Relaxed surfaces of Hf2BiTi4GaO16 (P-1)

Miller indices refer to the conventional cell with roughly a = 9.4 Å, b = 10.9 Å, c = 5.0 Å, alpha = 90.0°, beta = 93.9°, gamma = 90.0°. A slab's termination, or an adsorbate's site, needn't be the most stable one. Unless it was free, the lattice is the bulk crystal's, which may come from another functional.

A (010) slab (4 Bi, 4 Ga, 8 Hf, 64 O and 16 Ti atoms), relaxed in r2SCAN+rVV10 with the first 58 atoms held:
96
Lattice="4.9941 0 0 -0.56 9.4141 0 0 0 35.7838" pbc="T T F"
Bi 3.618 2.391 11.585
O 1.786 5.929 11.78
O -0.112 8.174 11.756
O 1.911 1.214 11.909
O 0.326 3.459 12.008
O 4.112 5.935 12.881
O 2.527 8.18 12.98
O 4.55 1.22 13.134
O 2.652 3.465 13.109
Bi 0.82 7.003 13.305
Hf 1.095 2.421 13.894
Ga 3.369 4.817 14.245
Ti 3.264 9.31 14.266
O 1.678 5.686 14.612
O -0.042 8.374 14.594
O 2.386 1.057 14.767
O 4.708 3.57 14.877
O 4.883 1.037 15.694
O 2.197 3.564 15.654
O 4.191 5.852 15.767
O 2.452 8.262 15.804
Ti 0.819 4.801 16.229
Ti 0.806 9.288 16.23
Hf 3.603 2.377 16.622
Ti 3.333 7.03 16.964
O 2.022 1.21 17.33
O -0.067 8.096 17.347
O 0.19 3.475 17.389
O 1.73 5.976 17.361
O 4.507 1.277 18.437
O 2.711 3.398 18.423
O 4.25 5.898 18.394
O 2.418 8.164 18.454
Ti 1.107 2.344 18.82
Hf 0.837 6.997 19.162
Ti 3.635 0.085 19.554
Ti 3.621 4.572 19.554
O 1.988 1.111 19.98
O 0.25 3.522 20.017
O 2.244 5.81 20.13
O -0.443 8.337 20.09
O -0.268 5.803 20.907
O 2.054 8.317 21.017
O 4.482 0.999 21.19
O 2.762 3.688 21.172
Ti 1.176 0.064 21.517
Ga 1.071 4.557 21.539
Hf 3.345 6.953 21.89
Bi 3.621 2.371 22.479
O 1.789 5.909 22.675
O -0.109 8.154 22.65
O 1.914 1.194 22.804
O 0.329 3.439 22.903
O 4.115 5.915 23.775
O 2.53 8.16 23.875
O 4.553 1.2 24.028
O 2.655 3.445 24.004
Bi 0.823 6.983 24.199
O -0.317 5.728 7.475
O 2.105 8.367 7.515
O 4.752 1.24 7.558
O 2.501 3.512 7.559
Ti 1.138 2.372 8.162
Hf 0.87 7.031 8.442
Ti 3.658 0.079 8.526
Ti 3.641 4.64 8.523
O 2.075 1.151 9.126
O 0.174 3.524 9.165
O 2.377 5.913 9.178
O 4.483 8.314 9.173
O -0.215 5.832 10.058
O 2.012 8.308 10.123
O 4.507 1.018 10.296
O 2.736 3.717 10.274
Ti 1.169 0.089 10.65
Ga 1.066 4.556 10.686
Hf 3.348 6.967 10.989
Hf 1.093 2.407 24.795
Ga 3.374 4.818 25.098
Ti 3.271 9.284 25.134
O 1.705 5.657 25.51
O -0.066 8.356 25.488
O 2.429 1.065 25.661
O 4.655 3.542 25.726
O -0.042 1.06 26.61
O 2.064 3.461 26.606
O 4.267 5.85 26.619
O 2.365 8.223 26.658
Hf 3.571 2.343 27.342
Ti 0.799 4.734 27.261
Ti 0.782 9.294 27.257
Ti 3.303 7.002 27.622
O 1.94 5.861 28.224
O -0.312 8.134 28.225
O 2.335 1.007 28.269
O 4.757 3.646 28.309
